Relaxed structures from a DFT study of interstitial H near the interface of nitrided SiO2 on the polar faces of 4H-SiC

They can include metastable forms and reference structures, such as a clean host or a free molecule. Learned potentials proposed many of the starting structures, and made any amorphous part.

A periodic cell (C83H4N13O62Si122, charge -1), relaxed in r2SCAN:
284
Lattice="11.0972 0 0 -0.4268 11.089 0 -0.4669 -0.38 26.8402" pbc="T T T"
C 7.986 0.702 0.543
C 2.027 2.059 0.713
C 3.287 7.289 0.697
C 0.209 7.948 0.688
C 10.129 2.94 0.796
C 6.34 6.516 0.758
N 5.005 1.377 0.921
C 1.215 5.059 0.863
N 8.375 8.786 0.885
N 5.406 9.565 0.865
N 2.45 10.249 0.939
N 10.544 10.971 0.895
N 7.095 3.609 0.968
N 4.194 4.285 0.971
N 9.251 5.825 1.004
Si 9.729 1.135 1.311
Si 5.028 7.853 1.287
Si 1.995 8.551 1.337
Si 10.046 9.289 1.3
Si 7.104 10.006 1.258
Si 1.577 0.324 1.364
Si 6.68 1.903 1.353
Si 3.759 2.589 1.366
Si 0.764 3.333 1.428
Si 8.776 4.137 1.434
Si 5.842 4.777 1.44
Si 2.945 5.514 1.43
Si 8.049 7.076 1.408
Si 4.139 10.758 1.365
Si -0.158 6.25 1.47
C 1.579 0.378 3.248
C 9.684 1.134 3.211
C 6.71 1.857 3.24
C 4.995 7.772 3.199
C 1.994 8.496 3.229
C 10.127 9.238 3.209
C 7.13 10.028 3.183
C 4.143 10.733 3.248
C 3.713 2.591 3.258
C 0.747 3.333 3.29
C 8.832 4.089 3.296
C 5.856 4.828 3.302
C 2.883 5.563 3.294
C -0.118 6.287 3.316
C 7.981 7.057 3.278
Si 8.838 10.486 3.849
Si 6.279 0.14 3.88
Si 3.288 0.869 3.895
Si 0.301 1.604 3.887
Si 8.407 2.354 3.89
Si 5.426 3.089 3.903
Si 2.454 3.828 3.918
Si 10.548 4.56 3.925
Si 7.557 5.329 3.926
Si 4.584 6.062 3.91
Si 1.592 6.786 3.912
Si 9.691 7.538 3.91
Si 6.7 8.297 3.865
Si 3.712 9.005 3.868
Si 0.723 9.738 3.877
C 8.838 10.479 5.75
C 6.281 0.138 5.775
C 3.292 0.872 5.783
C 0.301 1.606 5.773
C 8.411 2.353 5.777
C 5.432 3.093 5.788
C 2.448 3.833 5.797
C 10.55 4.566 5.799
C 7.558 5.325 5.803
C 4.581 6.063 5.794
C 1.589 6.789 5.796
C 9.69 7.535 5.791
C 6.696 8.282 5.77
C 3.713 9.003 5.77
C 0.729 9.735 5.769
Si 1.583 0.369 6.403
Si 9.689 1.112 6.391
Si 6.708 1.86 6.418
Si 3.727 2.598 6.418
Si 0.737 3.332 6.415
Si 8.834 4.084 6.41
Si 5.852 4.824 6.427
Si 2.876 5.563 6.423
Si -0.126 6.301 6.413
Si 7.981 7.051 6.425
Si 4.995 7.784 6.424
Si 2.01 8.512 6.426
Si 10.12 9.257 6.415
Si 7.132 9.998 6.41
Si 4.147 10.73 6.41
C 1.587 0.362 8.274
C 9.686 1.11 8.259
C 6.708 1.864 8.303
C 3.732 2.601 8.292
C 0.738 3.333 8.289
C 8.828 4.09 8.278
C 5.848 4.822 8.312
C 2.879 5.562 8.297
C -0.131 6.304 8.281
C 7.983 7.047 8.313
C 4.994 7.778 8.311
C 2.009 8.511 8.315
C 10.122 9.26 8.3
C 7.133 9.995 8.3
C 4.151 10.729 8.295
Si -0.122 -0.099 8.931
Si 7.989 0.631 8.936
Si 4.998 1.366 8.942
Si 2.034 2.07 8.91
Si 10.095 2.839 8.871
Si 7.132 3.594 8.94
Si 1.164 5.091 8.898
Si 9.27 5.807 8.937
Si 2.444 10.237 8.949
Si 4.143 4.325 8.956
Si 6.274 6.549 8.952
Si 3.287 7.282 8.973
Si 0.295 8.018 8.954
Si 8.421 8.775 8.958
Si 5.426 9.497 8.95
C 10.084 2.843 10.719
C -0.146 -0.067 10.803
C 7.982 0.638 10.832
C 4.996 1.37 10.836
C 2.037 2.039 10.763
C 7.138 3.599 10.832
C 1.166 5.095 10.757
C 9.271 5.802 10.837
C 6.277 6.547 10.845
C 0.278 7.989 10.839
C 8.436 8.785 10.844
C 5.427 9.485 10.849
C 2.476 10.233 10.826
C 4.145 4.323 10.862
C 3.272 7.278 10.873
Si 0.742 3.314 11.162
Si 9.705 1.15 11.435
Si 6.697 1.875 11.445
Si 8.867 4.069 11.441
Si 7.998 7.061 11.443
Si 3.688 2.587 11.466
Si 5.863 4.823 11.482
Si 2.845 5.548 11.493
Si -0.117 6.274 11.488
Si 4.979 7.754 11.496
Si 1.949 8.542 11.519
Si 10.189 9.309 11.514
Si 7.135 9.995 11.458
Si 4.15 10.727 11.462
Si 1.565 0.287 11.551
H 0.737 9.809 12.164
C 0.733 3.33 12.887
C 9.723 1.173 13.342
C 6.683 1.886 13.317
C 7.996 7.054 13.312
C 7.104 10.014 13.349
C 3.691 2.611 13.382
C 8.901 4.054 13.362
C 5.905 4.831 13.399
C 2.829 5.495 13.436
C 4.976 7.723 13.424
C 1.997 8.448 13.414
C 10.066 9.304 13.43
C 4.131 10.712 13.362
C -0.127 6.258 13.451
C 1.593 0.454 13.555
Si 6.25 0.16 13.95
Si 0.36 1.847 13.921
Si 8.408 2.361 13.928
Si 2.214 3.735 13.897
Si -0.372 4.391 13.906
Si 7.662 5.33 13.931
Si 3.328 0.893 14.027
Si 5.42 3.129 13.99
Si 9.668 7.583 13.972
Si 6.702 8.265 13.976
Si 3.691 8.977 13.95
Si 0.716 9.74 14.012
Si 8.797 10.553 13.96
Si 4.553 5.966 14.056
Si 1.577 6.724 14.096
C 0.728 3.321 15.209
H 6.716 8.261 15.459
O 8.386 2.204 15.574
O 7.952 5.445 15.553
O 3.506 8.95 15.581
O 8.549 10.748 15.6
N 6.303 0.415 15.701
O 3.646 0.975 15.656
O 4.562 5.69 15.706
N 9.508 7.759 15.692
N 5.38 3.109 15.76
N 0.736 9.42 15.817
N 1.64 6.787 15.882
Si 7.922 0.766 16.197
Si 5.064 1.471 16.302
H 0.712 3.306 16.298
Si 2.13 8.448 16.288
Si 8.993 6.308 16.445
Si 5.012 4.499 16.732
O 10.361 5.433 16.732
Si -0.608 8.77 16.698
Si 0.616 6.256 17.188
O 6.118 5.164 17.734
O 0.029 7.679 17.745
O 7.916 0.886 17.781
O 3.911 3.938 17.835
O 8.233 6.751 17.775
O 2.583 8.433 17.828
O 9.759 9.68 17.835
O 4.919 1.527 17.926
Si 6.877 6.342 18.531
O 1.165 5.655 18.622
O 5.965 7.675 18.694
O 0.291 0.646 18.825
Si 4.001 2.598 18.755
O 2.521 1.993 18.982
Si 10.012 10.468 19.212
Si 7.625 0.39 19.277
O 6.036 10.341 19.333
Si 2.47 8.855 19.361
O 2.086 10.426 19.405
Si 1.726 0.742 19.575
Si 5.54 8.836 19.74
O 9.011 -0.229 19.795
O 7.426 5.811 19.954
Si 0.683 6.382 20.026
O 3.952 8.772 19.998
O 10.139 6.222 20.128
O 1.437 7.84 20.109
O 7.406 1.733 20.151
O 4.628 2.823 20.223
O -0.381 9.807 20.561
Si 8.803 5.523 20.756
O 8.927 3.893 20.871
O 6.228 8.443 21.146
O 1.403 0.872 21.176
Si 7.919 2.709 21.347
O 1.187 5.653 21.393
Si 5.128 2.62 21.741
Si 0.205 10.672 21.825
O 6.55 3.383 21.918
O 5.432 1.074 22.151
O 8.574 6.135 22.227
O 7.59 10.426 22.16
O 8.656 1.835 22.502
Si 6.602 9.204 22.503
O 10.522 0.032 22.78
O 3.985 3.121 22.755
O 1.263 9.907 22.791
Si 8.968 0.325 23.003
Si 1.289 5.783 22.994
O 5.306 9.809 23.25
O 2.343 6.923 23.443
Si 5.278 0.239 23.53
O 1.829 4.375 23.549
Si 7.728 6.61 23.495
O 7.335 8.164 23.455
O 6.394 5.706 23.666
O -0.101 6.128 23.733
O 3.717 0.228 23.867
Si 3.182 3.663 24.038
Si 2.033 10.359 24.151
O 8.617 0.006 24.57
O 4.587 7.32 24.686
O 6.139 0.869 24.771
O 4.197 4.683 24.779
Si 5.294 5.865 24.829
O 8.633 6.535 24.813
Si 2.989 7.525 24.788
O 2.571 9.061 24.925
O 1.502 0.133 25.118
O 2.647 2.533 25.065
Si 10.123 6.05 25.096
O -0.055 2.159 25.205
O 8.269 2.364 25.344
Si 7.598 0.863 25.514
O 9.978 4.466 25.454
Si 1.422 1.652 25.681
Si 9.732 2.909 25.821
O 2.528 6.704 26.117
O -0.288 7.145 26.116
O 6.128 5.868 26.205
H 0.794 4.686 26.613

A periodic cell (C83H4N13O62Si122, charge +1), relaxed in r2SCAN:
284
Lattice="11.0972 0 0 -0.4268 11.089 0 -0.4669 -0.38 26.8402" pbc="T T T"
C 7.984 0.702 0.543
C 2.025 2.059 0.712
C 3.285 7.289 0.692
C 0.208 7.949 0.683
C 10.128 2.94 0.794
C 6.341 6.515 0.753
N 5.004 1.378 0.923
C 1.215 5.059 0.863
N 8.374 8.786 0.886
N 5.405 9.567 0.865
N 2.449 10.25 0.941
N 10.542 10.971 0.896
N 7.094 3.608 0.971
N 4.193 4.285 0.972
N 9.249 5.824 1.007
Si 7.103 10.008 1.247
Si 9.727 1.136 1.301
Si 6.68 1.903 1.345
Si 5.027 7.853 1.272
Si 1.993 8.551 1.325
Si 10.045 9.289 1.288
Si 1.575 0.325 1.353
Si 3.756 2.589 1.355
Si 0.763 3.332 1.419
Si 8.776 4.135 1.425
Si 5.841 4.777 1.431
Si 2.944 5.515 1.421
Si 8.048 7.076 1.399
Si 4.138 10.758 1.354
Si -0.159 6.25 1.461
C 1.577 0.378 3.247
C 9.682 1.133 3.21
C 6.709 1.857 3.24
C 4.993 7.773 3.196
C 1.992 8.497 3.228
C 10.124 9.239 3.208
C 7.129 10.028 3.183
C 4.142 10.733 3.247
C 3.712 2.592 3.256
C 0.745 3.334 3.29
C 8.831 4.088 3.297
C 5.855 4.828 3.302
C 2.882 5.564 3.293
C -0.12 6.287 3.316
C 7.979 7.057 3.278
Si 8.837 10.487 3.837
Si 6.278 0.141 3.868
Si 3.287 0.871 3.88
Si 0.298 1.606 3.874
Si 8.407 2.353 3.882
Si 5.426 3.09 3.892
Si 2.453 3.829 3.905
Si 10.547 4.56 3.916
Si 7.556 5.328 3.916
Si 4.583 6.063 3.899
Si 1.59 6.786 3.899
Si 9.689 7.538 3.899
Si 6.698 8.297 3.853
Si 3.71 9.006 3.853
Si 0.72 9.738 3.863
C 6.279 0.139 5.775
C 3.29 0.875 5.781
C 0.297 1.609 5.772
C 8.413 2.351 5.781
C 5.432 3.093 5.787
C 2.447 3.834 5.796
C 10.549 4.568 5.801
C 7.557 5.324 5.802
C 4.579 6.064 5.793
C 1.586 6.79 5.796
C 9.687 7.536 5.792
C 6.694 8.282 5.77
C 3.711 9.005 5.77
C 0.725 9.736 5.768
C 8.836 10.479 5.752
Si 1.577 0.374 6.374
Si 9.689 1.109 6.385
Si 6.709 1.861 6.405
Si 3.727 2.602 6.401
Si 0.736 3.334 6.4
Si 8.834 4.083 6.399
Si 5.852 4.824 6.414
Si 2.875 5.563 6.406
Si -0.129 6.302 6.401
Si 7.977 7.049 6.41
Si 4.993 7.785 6.409
Si 2.006 8.512 6.402
Si 10.115 9.257 6.399
Si 7.129 9.999 6.395
Si 4.146 10.733 6.389
C 1.576 0.375 8.264
C 9.692 1.103 8.274
C 6.711 1.865 8.303
C 3.733 2.606 8.29
C 0.738 3.335 8.292
C 8.83 4.088 8.279
C 5.847 4.823 8.311
C 2.875 5.563 8.295
C -0.134 6.306 8.287
C 7.979 7.045 8.312
C 4.988 7.781 8.315
C 2.002 8.516 8.317
C 10.117 9.259 8.305
C 7.126 9.996 8.3
C 4.146 10.736 8.296
Si -0.117 -0.108 8.926
Si 7.989 0.63 8.929
Si 5.005 1.378 8.923
Si 2.037 2.08 8.882
Si 10.094 2.836 8.865
Si 7.134 3.596 8.931
Si 4.145 4.33 8.943
Si 1.161 5.091 8.888
Si 9.265 5.803 8.928
Si 6.27 6.548 8.941
Si 3.282 7.277 8.944
Si 0.284 8.018 8.934
Si 8.408 8.771 8.935
Si 5.422 9.501 8.935
Si 2.427 10.257 8.87
C 10.09 2.829 10.72
C -0.091 -0.112 10.844
C 7.997 0.632 10.834
C 5.015 1.403 10.828
C 2.058 2.037 10.755
C 7.144 3.606 10.832
C 1.164 5.093 10.756
C 9.262 5.795 10.836
C 6.266 6.55 10.843
C 8.407 8.777 10.835
H 3.135 9.357 10.826
C 2.469 10.246 10.812
C 4.146 4.331 10.859
C 3.261 7.271 10.875
C 0.242 7.998 10.856
C 5.407 9.499 10.852
Si 0.734 3.317 11.159
Si 9.717 1.14 11.445
Si 6.724 1.889 11.45
Si 8.867 4.059 11.445
Si 7.984 7.045 11.445
Si 1.576 0.393 11.541
Si 3.71 2.609 11.473
Si 5.866 4.823 11.487
Si 2.841 5.522 11.503
Si -0.14 6.243 11.5
Si 4.989 7.751 11.512
Si 10.099 9.277 11.489
Si 7.125 10.001 11.464
Si 4.226 10.813 11.495
Si 1.884 8.355 11.56
C 0.739 3.318 12.885
C 9.73 1.164 13.344
C 6.69 1.884 13.319
C 7.995 7.055 13.31
C 3.693 2.609 13.38
C 8.903 4.045 13.366
C 5.905 4.831 13.401
C 2.824 5.498 13.441
C 4.966 7.723 13.427
C 1.956 8.479 13.393
C 10.108 9.306 13.396
C 7.109 10.007 13.351
C 4.14 10.72 13.36
C 1.601 0.402 13.502
C -0.13 6.243 13.455
Si 0.357 1.834 13.914
Si 8.411 2.355 13.942
Si 2.215 3.728 13.906
Si -0.375 4.372 13.916
Si 7.664 5.327 13.938
Si 3.686 8.983 13.938
Si 6.267 0.165 13.969
Si 3.34 0.894 14.027
Si 5.429 3.129 14.007
Si 9.671 7.577 13.975
Si 6.701 8.262 13.988
Si 8.802 10.55 13.962
Si 4.553 5.958 14.072
Si 1.561 6.711 14.117
Si 0.704 9.739 14.098
C 0.739 3.288 15.21
O 7.955 5.449 15.55
H 6.707 8.256 15.468
O 3.642 0.969 15.646
O 8.396 2.187 15.579
O 3.469 8.959 15.553
O 8.554 10.735 15.594
N 6.304 0.411 15.705
O 4.551 5.68 15.708
N 9.5 7.775 15.682
N 5.38 3.106 15.764
N 0.728 9.429 15.835
N 1.636 6.798 15.881
Si 7.928 0.753 16.219
Si 5.061 1.469 16.317
H 0.723 3.26 16.298
Si 2.129 8.444 16.319
Si 8.988 6.316 16.45
O 10.365 5.444 16.703
Si -0.634 8.777 16.721
Si 5.015 4.498 16.753
Si 0.612 6.255 17.202
O 6.13 5.176 17.721
O 0.032 7.687 17.735
O 7.916 0.868 17.793
O 3.915 3.932 17.84
O 8.229 6.77 17.768
O 2.6 8.43 17.837
O 9.747 9.691 17.842
O 4.909 1.522 17.928
Si 6.878 6.351 18.544
O 1.164 5.655 18.62
O 5.961 7.678 18.697
O 0.29 0.643 18.825
Si 3.996 2.595 18.774
O 2.516 1.99 18.977
Si 10.012 10.473 19.233
Si 7.622 0.388 19.303
O 6.032 10.34 19.34
Si 2.475 8.856 19.381
O 2.085 10.424 19.387
Si 1.724 0.739 19.582
O 9.009 -0.231 19.809
Si 5.543 8.835 19.758
O 7.439 5.807 19.948
Si 0.686 6.373 20.043
O 3.953 8.77 20.011
O 10.145 6.215 20.122
O 1.434 7.834 20.1
O 7.41 1.742 20.151
O 4.632 2.821 20.229
O -0.373 9.802 20.563
Si 8.809 5.522 20.766
O 8.931 3.895 20.881
O 1.409 0.863 21.179
O 6.238 8.438 21.153
Si 7.922 2.713 21.359
O 1.199 5.644 21.398
Si 5.13 2.621 21.753
Si 0.208 10.666 21.836
O 6.551 3.387 21.922
O 5.435 1.074 22.153
O 8.577 6.152 22.226
O 7.585 10.429 22.163
O 8.657 1.835 22.508
Si 6.603 9.204 22.513
O 10.522 0.029 22.779
O 3.982 3.122 22.757
O 1.265 9.897 22.797
Si 8.968 0.323 23.006
Si 1.297 5.779 23.003
O 5.299 9.805 23.248
O 2.353 6.92 23.442
Si 5.274 0.236 23.53
Si 7.728 6.616 23.499
O 7.336 8.17 23.47
O 1.829 4.371 23.562
O 6.396 5.709 23.663
O -0.097 6.13 23.731
O 3.713 0.228 23.867
Si 3.185 3.661 24.044
Si 2.035 10.354 24.156
O 8.62 0.007 24.574
O 4.592 7.318 24.706
O 6.135 0.865 24.774
O 4.201 4.679 24.787
Si 5.298 5.861 24.829
O 8.634 6.532 24.816
Si 2.994 7.523 24.789
O 2.574 9.058 24.934
O 1.502 0.126 25.124
O 2.651 2.53 25.073
Si 10.126 6.05 25.09
O -0.056 2.156 25.203
O 8.265 2.367 25.347
Si 7.596 0.865 25.506
O 9.984 4.468 25.46
Si 1.422 1.65 25.673
Si 9.732 2.91 25.812
O 2.522 6.699 26.117
O -0.286 7.143 26.117
O 6.137 5.857 26.207
H 0.792 4.685 26.612

A periodic cell (C83H4N13O62Si122, net moment 1 μB), relaxed in r2SCAN:
284
Lattice="11.0972 0 0 -0.4268 11.089 0 -0.4669 -0.38 26.8402" pbc="T T T"
C 7.986 0.704 0.547
C 2.028 2.061 0.715
C 3.287 7.29 0.697
C 0.209 7.95 0.688
C 10.13 2.942 0.798
C 6.342 6.517 0.757
N 5.006 1.38 0.925
C 1.216 5.06 0.865
N 8.375 8.788 0.889
N 5.406 9.568 0.867
N 2.451 10.252 0.943
N 10.544 10.973 0.899
N 7.096 3.61 0.974
N 4.194 4.286 0.974
N 9.251 5.826 1.008
Si 9.729 1.137 1.31
Si 5.029 7.854 1.282
Si 1.995 8.553 1.334
Si 10.047 9.29 1.297
Si 7.104 10.009 1.256
Si 1.578 0.326 1.362
Si 6.681 1.904 1.354
Si 3.759 2.591 1.364
Si 0.765 3.334 1.427
Si 8.777 4.138 1.434
Si 5.843 4.779 1.438
Si 2.945 5.516 1.428
Si 8.05 7.078 1.406
Si 4.14 10.76 1.362
Si -0.157 6.251 1.467
C 9.684 1.136 3.213
C 6.711 1.858 3.245
C 4.995 7.774 3.2
C 1.994 8.498 3.231
C 10.126 9.241 3.211
C 7.129 10.03 3.187
C 4.144 10.735 3.249
C 1.579 0.38 3.251
C 3.714 2.593 3.26
C 0.747 3.336 3.293
C 8.832 4.09 3.301
C 5.857 4.83 3.305
C 2.884 5.565 3.296
C -0.118 6.288 3.317
C 7.981 7.058 3.28
Si 8.838 10.49 3.846
Si 6.277 0.142 3.881
Si 3.29 0.871 3.891
Si 0.3 1.607 3.885
Si 8.408 2.355 3.892
Si 5.427 3.091 3.902
Si 2.455 3.83 3.915
Si 10.548 4.563 3.925
Si 7.558 5.33 3.924
Si 4.584 6.064 3.907
Si 1.592 6.787 3.908
Si 9.691 7.539 3.905
Si 6.701 8.299 3.862
Si 3.713 9.008 3.863
Si 0.723 9.74 3.873
C 6.277 0.139 5.784
C 3.294 0.875 5.785
C 0.299 1.611 5.776
C 8.413 2.353 5.786
C 5.434 3.095 5.792
C 2.449 3.835 5.8
C 10.55 4.571 5.805
C 7.559 5.326 5.806
C 4.582 6.065 5.796
C 1.589 6.79 5.797
C 9.689 7.536 5.791
C 6.697 8.284 5.772
C 3.715 9.006 5.771
C 0.728 9.738 5.772
C 8.835 10.484 5.752
Si 1.583 0.376 6.389
Si 9.691 1.111 6.396
Si 6.708 1.861 6.418
Si 3.729 2.601 6.413
Si 0.736 3.337 6.411
Si 8.835 4.086 6.41
Si 5.854 4.825 6.423
Si 2.877 5.564 6.418
Si -0.126 6.307 6.414
Si 7.981 7.051 6.419
Si 4.997 7.786 6.419
Si 2.013 8.512 6.412
Si 10.115 9.259 6.402
Si 7.129 10.001 6.407
Si 4.142 10.73 6.414
C 1.59 0.389 8.262
C 9.692 1.106 8.278
C 6.708 1.864 8.31
C 3.737 2.606 8.294
C 0.737 3.343 8.294
C 8.83 4.092 8.284
C 5.85 4.823 8.314
C 2.881 5.561 8.299
C -0.13 6.315 8.293
C 7.982 7.045 8.315
C 4.998 7.779 8.314
C 2.025 8.498 8.302
C 10.099 9.258 8.288
C 7.125 9.998 8.305
C 4.138 10.729 8.314
Si -0.104 -0.113 8.936
Si 7.989 0.632 8.937
Si 4.998 1.367 8.943
Si 2.037 2.088 8.89
Si 10.095 2.839 8.871
Si 7.133 3.595 8.939
Si 1.164 5.101 8.896
Si 9.272 5.809 8.936
Si 6.275 6.548 8.948
Si 8.408 8.774 8.941
Si 5.419 9.499 8.95
Si 4.147 4.328 8.952
Si 3.295 7.277 8.957
Si 0.298 8.042 8.954
Si 2.415 10.234 8.956
H 0.734 9.753 9.692
C 10.088 2.841 10.724
C 7.989 0.637 10.838
C 4.995 1.37 10.841
C 2.046 2.072 10.756
C 7.14 3.601 10.837
C 1.167 5.108 10.76
C 9.273 5.804 10.842
C 6.277 6.548 10.847
C 8.415 8.782 10.84
C -0.113 -0.088 10.861
C 4.149 4.331 10.864
C 3.283 7.272 10.87
C 0.28 8.015 10.882
C 5.417 9.488 10.854
C 2.432 10.234 10.888
Si 0.734 3.337 11.163
Si 9.704 1.154 11.45
Si 8.866 4.068 11.447
Si 7.992 7.051 11.447
Si 1.593 0.405 11.525
Si 6.701 1.877 11.451
Si 3.707 2.603 11.471
Si 5.867 4.825 11.487
Si 2.847 5.543 11.499
Si -0.121 6.271 11.502
Si 4.989 7.755 11.502
Si 1.991 8.493 11.51
Si 10.114 9.283 11.498
Si 7.122 10.003 11.464
Si 4.151 10.732 11.477
C 0.736 3.331 12.889
C 6.686 1.888 13.322
C 8.001 7.062 13.313
C 9.726 1.176 13.351
C 3.691 2.614 13.383
C 8.903 4.054 13.369
C 5.906 4.836 13.404
C 2.827 5.507 13.44
C 4.971 7.727 13.427
C 1.971 8.488 13.393
C 10.113 9.316 13.405
C 7.113 10.013 13.354
C 4.141 10.716 13.369
C 1.594 0.422 13.513
C -0.126 6.255 13.46
Si 0.359 1.843 13.917
Si 8.407 2.364 13.941
Si 2.215 3.739 13.904
Si -0.373 4.385 13.917
Si 7.664 5.335 13.938
Si 3.688 8.987 13.947
Si 6.259 0.165 13.962
Si 3.337 0.893 14.024
Si 5.425 3.132 14.002
Si 9.678 7.586 13.974
Si 6.701 8.267 13.984
Si 8.805 10.559 13.962
Si 4.554 5.967 14.067
Si 1.57 6.735 14.1
Si 0.72 9.748 14.089
C 0.737 3.304 15.212
H 6.713 8.261 15.466
O 3.642 0.974 15.65
O 8.39 2.198 15.582
O 7.954 5.457 15.554
O 3.493 8.948 15.572
O 8.557 10.745 15.598
N 6.305 0.415 15.707
O 4.555 5.687 15.709
N 9.507 7.78 15.686
N 5.379 3.109 15.764
N 0.739 9.434 15.838
N 1.637 6.801 15.88
Si 7.926 0.761 16.211
Si 5.062 1.471 16.31
H 0.722 3.279 16.301
Si 2.138 8.444 16.312
Si 8.99 6.324 16.448
Si 5.014 4.502 16.745
O 10.361 5.449 16.717
Si -0.62 8.781 16.716
Si 0.615 6.261 17.194
O 6.127 5.175 17.726
O 0.033 7.69 17.742
O 7.92 0.875 17.79
O 3.917 3.938 17.842
O 8.229 6.776 17.771
O 2.596 8.429 17.84
O 9.756 9.694 17.843
O 4.912 1.525 17.927
Si 6.878 6.352 18.538
O 1.165 5.66 18.62
O 5.959 7.679 18.701
O 0.289 0.652 18.833
Si 4 2.598 18.767
O 2.519 1.996 18.983
Si 10.013 10.476 19.23
Si 7.625 0.391 19.294
O 6.033 10.343 19.34
Si 2.473 8.859 19.378
O 2.083 10.428 19.394
Si 1.726 0.745 19.583
O 9.009 -0.231 19.808
Si 5.541 8.839 19.755
O 7.436 5.811 19.948
Si 0.686 6.379 20.036
O 3.952 8.778 20.012
O 10.144 6.22 20.125
O 1.435 7.84 20.108
O 7.41 1.741 20.153
O 4.632 2.821 20.228
O -0.375 9.809 20.566
Si 8.807 5.525 20.762
O 8.93 3.897 20.879
O 1.411 0.869 21.183
O 6.235 8.443 21.153
Si 7.922 2.714 21.356
O 1.194 5.65 21.396
Si 5.131 2.621 21.75
Si 0.209 10.672 21.836
O 6.551 3.387 21.922
O 5.437 1.075 22.154
O 8.575 6.149 22.225
O 7.59 10.43 22.166
O 8.658 1.837 22.507
Si 6.604 9.207 22.513
O 10.524 0.035 22.783
O 3.984 3.121 22.758
O 1.265 9.903 22.798
Si 8.97 0.327 23.009
Si 1.294 5.782 23
O 5.303 9.809 23.252
O 2.348 6.923 23.444
Si 5.277 0.24 23.533
Si 7.729 6.615 23.499
O 7.336 8.169 23.467
O 1.831 4.374 23.555
O 6.397 5.708 23.666
O -0.099 6.129 23.733
O 3.716 0.23 23.868
Si 3.185 3.663 24.043
Si 2.036 10.359 24.158
O 8.62 0.009 24.576
O 4.59 7.32 24.695
O 6.138 0.869 24.776
O 4.2 4.682 24.784
Si 5.297 5.864 24.83
O 8.635 6.534 24.815
Si 2.993 7.526 24.79
O 2.575 9.061 24.932
O 1.504 0.132 25.124
O 2.649 2.534 25.071
Si 10.127 6.051 25.095
O -0.055 2.158 25.207
O 8.268 2.368 25.348
Si 7.598 0.866 25.514
O 9.982 4.468 25.459
Si 1.423 1.653 25.68
Si 9.733 2.911 25.82
O 2.528 6.703 26.119
O -0.286 7.146 26.118
O 6.133 5.865 26.207
H 0.795 4.686 26.614
